Relaxed structures: Ima2 Ba2In2O5(100) on Pm-3m BaSnO3(100)

1 cell of Ba2In2O5(100) on 2 of BaSnO3(100), with [010] along [011]; the film is strained by −2.2% and −4.5% in the plane and +3.8% along its normal. The learned potential PET-MAD placed the film on the substrate, for up to three pairs of terminations. DFT then relaxed up to 6 Å on each side of the interface, with the rest of the substrate held and the rest of the film rigid, and the same atoms of each slab alone.

The interface (22 Ba, 12 In, 60 O and 10 Sn atoms), relaxed in r2SCAN+rVV10:
104
Lattice="4.1233 4.1233 0 -4.1233 4.1233 0 0 0 60.48" pbc="T T F"
O 2.059 2.06 6.732
O 2.059 6.183 6.732
Ba -4.122 4.122 6.856
Ba 0.001 4.122 6.856
O 0 2.06 8.792
O -2.061 4.122 8.793
O 2.062 4.122 8.793
Sn -2.063 6.183 8.771
O 0 6.183 8.792
Sn 2.061 6.183 8.771
O -2.063 2.062 10.842
O 2.061 2.062 10.842
Ba -0.003 4.12 10.871
Ba 4.121 4.12 10.871
Sn -2.062 2.062 12.905
O 0 2.062 12.905
Sn 2.062 2.062 12.905
O -2.062 4.123 12.905
O 2.062 4.123 12.905
O 0 6.185 12.905
Ba 0 0 14.967
O -2.062 2.062 14.967
O 2.062 2.062 14.967
Ba 0 4.123 14.967
Sn -2.062 2.062 17.028
O 0 2.062 17.028
Sn 2.062 2.062 17.028
O -2.062 4.123 17.028
O 2.062 4.123 17.028
O 0 6.185 17.028
Ba 0 0 19.09
O -2.062 2.062 19.09
O 2.062 2.062 19.09
Ba 0 4.123 19.09
O 0.002 2.085 21.08
O -2.076 4.123 21.112
Sn -2.07 6.173 21.139
Sn -2.046 2.08 21.174
O 2.081 4.127 21.232
O 0.004 6.184 21.237
O 1.89 1.905 23.197
Ba 0.028 4.132 23.184
Ba 4.088 4.15 23.184
O -1.864 2.175 23.303
O 0.021 6.314 24.876
O 1.945 4.077 25.163
Sn -1.971 6.179 25.186
Sn -2.073 2.08 25.407
O 0.118 2.143 25.662
O -1.625 4.203 25.687
In 0.238 4.025 26.922
O 1.387 5.756 27.19
O 0.061 3.613 28.881
O -3.933 4.024 29.397
Ba -1.983 5.841 29.648
Ba 2.246 5.885 29.609
O 2.17 3.762 31.521
O 0.151 5.854 31.483
In 0.133 7.942 31.494
O 0.152 1.777 31.73
O -1.906 3.828 31.665
In 0.139 3.824 31.737
Ba 2.185 5.843 33.503
Ba -1.877 5.908 33.502
O 0.225 4.065 33.981
O -0.098 7.85 33.982
O 1.256 1.753 35.934
O -1.915 2.713 35.936
In 0.042 3.463 35.934
In -3.627 3.923 35.935
O 0.226 4.067 37.885
O -0.102 7.851 37.886
Ba 2.184 5.844 38.368
Ba -1.875 5.906 38.367
O 0.171 1.766 40.159
O -1.92 3.8 40.163
In 0.141 3.828 40.268
In 0.141 7.952 40.269
O 2.204 3.8 40.372
O 0.17 5.89 40.375
Ba -1.938 5.843 42.169
Ba 2.246 5.908 42.168
O -0.098 3.726 42.648
O -3.898 4.065 42.646
O 2.208 2.713 44.601
In 0.496 3.923 44.6
O 1.256 5.877 44.6
In 0.042 7.586 44.6
O -0.102 3.728 46.552
O -3.897 4.067 46.551
Ba -1.939 5.844 47.034
Ba 2.248 5.906 47.033
In 0.145 3.827 48.817
O 2.193 3.819 48.799
O 0.137 5.876 48.823
O 0.189 1.792 49.025
O -1.889 3.817 49.051
In 0.147 7.954 49.077
Ba -1.862 5.937 50.816
Ba 2.193 5.846 51.008
O -0.03 7.84 51.163
O 0.311 3.96 51.446
In -0.154 3.538 53.339
O -1.524 2.262 53.729

The strained slab of Ima2 Ba2In2O5(100) alone (12 Ba, 12 In and 30 O atoms), relaxed in r2SCAN+rVV10:
54
Lattice="4.1233 4.1233 0 -4.1233 4.1233 0 0 0 40.32" pbc="T T F"
O 1.847 5.559 6.439
In 0.637 4.307 7.112
O -0.007 3.643 8.809
O -3.891 3.99 9.263
Ba 2.303 5.933 9.519
Ba -1.978 5.814 9.603
O 2.183 3.762 11.404
O 0.184 5.849 11.366
In 0.143 7.934 11.357
O 0.142 1.78 11.591
O -1.889 3.83 11.562
In 0.159 3.83 11.689
Ba 2.2 5.847 13.41
Ba -1.862 5.911 13.409
O 0.24 4.069 13.887
O -0.083 7.853 13.889
O 1.271 1.756 15.841
O -1.9 2.716 15.842
In 0.057 3.466 15.841
In -3.612 3.927 15.841
O 0.241 4.07 17.792
O -0.087 7.854 17.793
Ba 2.199 5.847 18.275
Ba -1.86 5.91 18.274
O 0.186 1.769 20.066
O -1.905 3.803 20.07
In 0.157 3.831 20.175
In 0.156 7.955 20.175
O 2.219 3.803 20.279
O 0.185 5.893 20.282
Ba -1.923 5.847 22.076
Ba 2.261 5.911 22.074
O -0.082 3.73 22.555
O -3.883 4.069 22.553
O 2.224 2.716 24.508
In 0.511 3.927 24.507
O 1.271 5.88 24.506
In 0.057 7.59 24.507
O -0.087 3.731 26.459
O -3.882 4.07 26.458
Ba -1.924 5.847 26.941
Ba 2.263 5.91 26.94
In 0.16 3.831 28.724
O 2.208 3.822 28.706
O 0.152 5.879 28.73
O 0.204 1.795 28.932
O -1.874 3.82 28.958
In 0.162 7.957 28.984
Ba -1.847 5.94 30.723
Ba 2.208 5.849 30.915
O -0.015 7.843 31.069
O 0.326 3.963 31.353
In -0.139 3.541 33.246
O -1.509 2.265 33.636

The interface (22 Ba, 12 In, 60 O and 10 Sn atoms), relaxed in r2SCAN+rVV10:
104
Lattice="4.1233 4.1233 0 -4.1233 4.1233 0 0 0 61.44" pbc="T T F"
O -0.001 2.059 6.934
O -2.059 4.122 6.934
O 2.064 4.122 6.934
O -0.001 6.182 6.934
Sn 2.06 2.06 6.952
Sn 2.06 6.184 6.952
Ba -0.002 4.12 8.925
Ba -0.002 8.243 8.925
O -2.062 6.184 8.978
O 2.062 6.184 8.978
O 0.001 2.061 11.034
O -2.059 4.122 11.035
O 2.064 4.122 11.035
Sn -2.061 6.183 11.04
O 0.001 6.184 11.034
Sn 2.062 6.183 11.04
Ba 0 0 13.095
O -2.062 2.062 13.095
O 2.062 2.062 13.095
Ba 0 4.123 13.095
Sn -2.062 2.062 15.157
O 0 2.062 15.157
Sn 2.062 2.062 15.157
O -2.062 4.123 15.157
O 2.062 4.123 15.157
O 0 6.185 15.157
Ba 0 0 17.218
O -2.062 2.062 17.218
O 2.062 2.062 17.218
Ba 0 4.123 17.218
Sn -2.062 2.062 19.28
O 0 2.062 19.28
Sn 2.062 2.062 19.28
O -2.062 4.123 19.28
O 2.062 4.123 19.28
O 0 6.185 19.28
O -2.042 2.088 21.325
Ba -4.119 4.126 21.311
Ba 0.002 4.125 21.323
O -2.076 6.163 21.37
O 2.107 4.157 23.349
O -0.026 2.043 23.444
Sn -2.06 2.059 23.382
Sn 2.07 2.072 23.43
O 0.036 6.222 23.37
O -2.077 4.095 23.456
Ba 0.001 8.242 25.324
O 2.112 2.133 25.405
Ba 0.018 4.141 25.424
O 1.982 6.074 25.642
In -1.894 2.237 27.727
O -0.607 3.719 27.728
O 1.771 5.821 29.555
O 2.008 2.099 30.1
Ba -0.117 3.994 30.316
Ba 3.905 3.92 30.458
O -0.187 1.86 32.245
In 1.9 1.912 32.199
O -2.203 3.946 32.214
O -0.136 6.053 32.416
O 1.917 3.997 32.455
In 1.91 6.045 32.536
Ba -0.167 3.943 34.256
Ba -0.107 8.131 34.254
O 1.673 1.826 34.734
O -2.128 2.165 34.733
O 3.027 3.976 36.686
O -0.144 4.936 36.688
In 1.813 5.686 36.687
In -1.857 6.147 36.687
O 1.668 1.828 38.638
O -2.126 2.167 38.638
Ba -0.168 3.943 39.121
Ba -0.104 8.13 39.12
O 1.942 3.989 40.912
O -0.149 6.023 40.916
In 1.912 1.929 41.021
In 1.912 6.051 41.021
O -0.149 1.9 41.125
O -2.183 3.99 41.128
Ba -0.106 4.008 42.92
Ba -0.167 8.067 42.922
O 1.996 2.165 43.399
O 1.673 5.949 43.4
O -0.144 0.813 45.354
In -1.857 2.023 45.353
O -1.097 3.976 45.352
In -2.31 5.686 45.352
O 1.997 2.167 47.304
O 1.668 5.951 47.304
Ba -0.104 4.006 47.786
Ba -0.168 8.067 47.786
O -0.16 1.919 49.552
O -2.215 3.976 49.575
In 1.915 6.05 49.57
In 1.918 1.931 49.83
O 1.96 4.015 49.778
O -0.119 6.04 49.804
Ba 4.032 4.037 51.569
Ba -0.16 3.946 51.761
O 1.741 1.816 51.915
O -2.042 2.059 52.199
In 1.617 5.761 54.091
O 0.246 4.485 54.482
